Relaxed structures: Im-3m Li(110) on I4/m Nb5Te4(110)

15 cells of Li(110) on 5 of Nb5Te4(110), with [1-11] along [1-13]; the film is strained by +3.7% and +1.5% in the plane and −2.3% along its normal. The learned potential PET-MAD placed the film on the substrate, for up to three pairs of terminations. DFT then relaxed up to 6 Å on each side of the interface, with the rest of the substrate held and the rest of the film rigid, and the same atoms of each slab alone.

The interface (Li75Nb50Te40), relaxed in r2SCAN+rVV10:
165
Lattice="5.527 7.309 0 -12.8962 7.309 0 0 0 38.4" pbc="T T F"
Te -1.842 1.659 7.373
Te -11.054 8.968 7.373
Te -7.369 8.968 7.373
Te -3.685 8.968 7.373
Te 0 8.968 7.373
Te -7.37 4.812 8.136
Te -3.686 4.812 8.136
Te -0.001 4.812 8.136
Nb -9.214 6.927 8.071
Nb -5.529 6.927 8.071
Nb -1.844 6.927 8.071
Nb 1.84 6.927 8.071
Te -9.213 12.121 8.136
Te -5.528 12.121 8.136
Nb -7.371 14.236 8.071
Nb -3.685 2.356 9.493
Nb -0.001 2.356 9.493
Nb -9.212 9.665 9.493
Nb -5.527 9.665 9.493
Nb -1.843 9.665 9.493
Nb -11.054 7.412 10.014
Nb -7.369 7.412 10.014
Nb -3.685 7.412 10.014
Nb 0 7.412 10.014
Nb 3.685 7.412 10.014
Nb -5.526 5.101 10.349
Nb -1.841 5.101 10.349
Nb 1.843 5.101 10.349
Nb -7.368 12.41 10.349
Nb -3.683 12.41 10.349
Te -1.842 2.594 11.651
Te 1.842 2.594 11.651
Te -7.369 9.903 11.651
Te -3.685 9.903 11.651
Te 0 9.903 11.651
Nb 0 0.502 12.156
Nb -9.212 7.811 12.156
Nb -5.527 7.811 12.156
Nb -1.842 7.811 12.156
Nb 1.842 7.811 12.156
Te -7.369 5.667 12.437
Te -3.685 5.667 12.437
Te 0 5.667 12.437
Te 3.685 5.667 12.437
Te -5.527 12.976 12.437
Te 0 1.642 14.687
Te -9.212 8.95 14.687
Te -5.527 8.95 14.687
Te -1.842 8.95 14.687
Te 1.842 8.95 14.687
Nb -11.054 6.807 14.968
Nb -7.369 6.807 14.968
Nb -3.685 6.807 14.968
Nb 0 6.807 14.968
Nb 3.685 6.807 14.968
Te -1.834 4.744 15.577
Te -3.688 12.064 15.576
Te -5.526 4.792 15.717
Te 1.836 4.784 15.659
Te -7.355 12.085 15.672
Nb -11.061 9.508 16.742
Nb 0 9.491 16.738
Nb -1.837 2.168 16.783
Nb -7.358 9.476 16.754
Nb -3.69 9.496 16.759
Nb -9.246 7.308 17.121
Nb -1.824 7.296 17.119
Nb -12.824 7.299 17.18
Nb -5.514 7.295 17.21
Nb 1.778 7.298 17.178
Nb -3.539 5.127 17.81
Nb -0.078 5.131 17.812
Nb -7.506 5.177 17.805
Nb 3.688 5.19 17.808
Nb -5.423 12.439 17.829
Te -9.216 9.849 18.918
Te -1.836 9.842 18.922
Te -3.706 2.433 18.979
Te 0.025 2.433 18.992
Te -5.52 9.694 19.011
Nb 3.69 7.625 19.223
Nb -10.926 7.619 19.287
Nb -7.532 7.631 19.256
Nb -3.507 7.622 19.252
Nb -0.126 7.612 19.28
Te -5.522 5.703 19.887
Te 1.82 5.654 20.001
Te -7.335 12.949 20.005
Te -1.837 5.516 20.131
Te -9.21 5.547 20.159
Li 1.871 3.086 21.375
Li -0.061 10.361 21.352
Li -1.865 3.041 21.548
Li -5.484 8.075 21.507
Li -3.605 10.337 21.453
Li -7.36 10.429 21.493
Li 0.026 0.751 21.564
Li 1.788 8.013 21.623
Li -1.853 7.905 21.736
Li -9.21 7.984 21.79
Li -3.833 5.692 22.048
Li 3.689 5.789 22.044
Li 0.06 5.654 22.121
Li -7.215 5.777 22.076
Li -5.583 13.038 22.147
Li -3.952 2.936 24.043
Li -6.932 8.624 24.036
Li 0.179 3.26 24.127
Li -0.172 7.874 24.093
Li -3.673 8.113 24.076
Li 3.78 8.211 24.058
Li -9.548 10.143 24.108
Li -1.768 10.551 24.126
Li -11.405 7.79 24.167
Li -4.97 10.988 24.193
Li -2.023 5.245 24.265
Li -7.608 12.443 24.335
Li -5.481 5.647 24.406
Li 1.958 5.751 24.365
Li -8.816 6.272 24.395
Li 0.89 1.902 26.624
Li -2.058 2.877 26.624
Li -5.006 3.851 26.624
Li 2.732 4.339 26.624
Li -7.953 4.826 26.624
Li -0.215 5.313 26.624
Li -3.163 6.288 26.624
Li 4.574 6.775 26.624
Li -6.111 7.262 26.624
Li 1.627 7.749 26.624
Li -9.059 8.237 26.624
Li -1.321 8.724 26.624
Li -4.269 9.699 26.624
Li -7.216 10.673 26.624
Li -5.374 13.109 26.624
Li -1.504 1.172 29
Li 0.338 3.609 29
Li -2.609 4.583 29
Li -5.557 5.558 29
Li 2.181 6.045 29
Li -8.505 6.532 29
Li -0.767 7.019 29
Li -11.453 7.507 29
Li -3.715 7.994 29
Li -6.662 8.969 29
Li 1.075 9.456 29
Li -9.61 9.943 29
Li -1.873 10.43 29
Li -4.82 11.405 29
Li -7.768 12.379 29
Li 0.888 1.903 31.328
Li -2.06 2.877 31.328
Li -5.008 3.852 31.328
Li 2.73 4.339 31.328
Li -7.956 4.826 31.328
Li -0.218 5.314 31.328
Li -3.166 6.288 31.328
Li 4.572 6.776 31.328
Li -6.113 7.263 31.328
Li 1.625 7.75 31.328
Li -9.061 8.237 31.328
Li -1.323 8.725 31.328
Li -4.271 9.699 31.328
Li -7.219 10.674 31.328
Li -5.376 13.11 31.328

The strained slab of Im-3m Li(110) alone (Li75), relaxed in r2SCAN+rVV10:
75
Lattice="5.527 7.309 0 -12.8962 7.309 0 0 0 23.04" pbc="T T F"
Li 0.873 1.899 6.819
Li -2.075 2.873 6.819
Li -5.023 3.848 6.819
Li 2.715 4.335 6.819
Li -7.971 4.822 6.819
Li -0.233 5.309 6.819
Li -3.181 6.284 6.819
Li 4.557 6.771 6.819
Li -6.128 7.258 6.819
Li 1.609 7.746 6.819
Li -9.076 8.233 6.819
Li -1.338 8.72 6.819
Li -4.286 9.695 6.819
Li -7.234 10.669 6.819
Li -5.391 13.106 6.819
Li -1.518 1.168 9.146
Li 0.325 3.604 9.146
Li -2.623 4.579 9.146
Li -5.571 5.553 9.146
Li 2.167 6.041 9.146
Li -8.518 6.528 9.146
Li -0.781 7.015 9.146
Li -11.466 7.503 9.146
Li -3.729 7.99 9.146
Li -6.676 8.964 9.146
Li 1.061 9.452 9.146
Li -9.624 9.939 9.146
Li -1.886 10.426 9.146
Li -4.834 11.401 9.146
Li -7.782 12.375 9.146
Li 0.876 1.897 11.517
Li -2.072 2.872 11.517
Li -5.02 3.847 11.517
Li 2.718 4.334 11.517
Li -7.967 4.821 11.517
Li -0.23 5.308 11.517
Li -3.177 6.283 11.517
Li 4.56 6.77 11.517
Li -6.125 7.257 11.517
Li 1.613 7.745 11.517
Li -9.073 8.232 11.517
Li -1.335 8.719 11.517
Li -4.283 9.694 11.517
Li -7.231 10.668 11.517
Li -5.388 13.104 11.517
Li -1.518 1.167 13.893
Li 0.324 3.604 13.893
Li -2.624 4.578 13.893
Li -5.571 5.553 13.893
Li 2.166 6.04 13.893
Li -8.519 6.527 13.893
Li -0.781 7.015 13.893
Li -11.467 7.502 13.893
Li -3.729 7.989 13.893
Li -6.677 8.964 13.893
Li 1.061 9.451 13.893
Li -9.624 9.938 13.893
Li -1.887 10.425 13.893
Li -4.834 11.4 13.893
Li -7.782 12.375 13.893
Li 0.873 1.898 16.221
Li -2.074 2.873 16.221
Li -5.022 3.847 16.221
Li 2.716 4.334 16.221
Li -7.97 4.822 16.221
Li -0.232 5.309 16.221
Li -3.18 6.283 16.221
Li 4.558 6.771 16.221
Li -6.127 7.258 16.221
Li 1.61 7.745 16.221
Li -9.075 8.232 16.221
Li -1.337 8.72 16.221
Li -4.285 9.694 16.221
Li -7.233 10.669 16.221
Li -5.391 13.105 16.221
